Crystal record: BiFe2F9 (P321)

BiFe2F9 was derived from BiCo2F9 (P321; itself a constructed crystal) by replacing Co by Fe.

VASP relaxed the cell in r2SCAN, with PBE PAW potentials (F, Fe, Bi_d), a 520 eV cutoff, Gaussian smearing of 0.1 eV. That geometry also served for the hybrid HSE06 (VASP). A copy was also relaxed with PBEsol (VASP).

Computing times, on virtual CPUs of a shared Intel Xeon server
Method | k-points | One run
r2SCAN (VASP) | 8×8×5 | not given
r2SCAN (GPAW) | 8×8×5 | 10 min on 8 CPUs
PBEsol (VASP) | 8×8×5 | not given
HSE06 (VASP) | 4×4×3 | not given
PBEsol+DMFT (w2dynamics) | 8×8×4 | not given
One run is the wall time to compute the 12-atom cell from scratch, at fixed geometry with those k-points, plus any analysis of its bands, orbitals and charges, which differs between methods. DMFT's k-points and times are for primitive cells, which can have fewer atoms, and one run covers its bands and all the iterations of its loop.

Spin-orbit coupling is left out of the properties listed below, though the crystal holds Bi. Bulk BiFe2F9 was computed with parallel spins. At its relaxed geometry under PBEsol, one antiparallel start ends about 145 meV per magnetic atom lower, so the moment, gap and stability given are not the ground state's.

The crystal is trigonal (P321). Its primitive cell in extended XYZ format, in Å:
12
Lattice="5.1016 0 0 -2.5508 4.4181 0 0 0 7.3707" pbc="T T T"
F 3.202 0 3.685
F -1.601 2.773 3.685
F 0.95 1.645 3.685
F -0.743 1.598 1.428
F 1.538 2.976 1.428
F -0.796 4.262 1.428
F 1.755 0.156 5.943
F 1.808 2.82 5.943
F 4.089 1.442 5.943
Fe 0 2.945 2.597
Fe 2.551 1.473 4.773
Bi 0 0 0

At 0 K, the machine-learned potential PET-OMat-S finds no imaginary vibration in a supercell of 48 atoms.

Property | r2SCAN | HSE06 | PBEsol
Band gap (eV) | 1.68 | 3.67 | 0.47
Formation energy (eV/atom) | −2.550 | n/a | −2.180
Spin moment per atom (μB) | 0.83 | 0.83 | 0.83
Volume per atom (Å³) | 13.84 | n/a | 14.47
Harmonic-mean hole mass (m_e) | 1.29 | n/a | 1.16

In r2SCAN the valence edge is mainly F p and Fe d; the conduction edge is mainly Fe d. The machine-learned potential PET-OMat-S disagrees on the volume per atom, giving 16.28 Å³. Dynamical mean-field theory (PBEsol+DMFT in w2dynamics; U = 7.2 eV and J = 0.82 eV on Fe d; a static U of 12 eV on F p) describes the paramagnet at 600 K. Such results depend on U and J, and a gap is typically 0.6 eV off. The paramagnet is an insulator, whose states are 37% Fe d just below the gap and 95% just above. It has a gap of about 5.7 eV and unscreened d moments of up to 4.8 μB.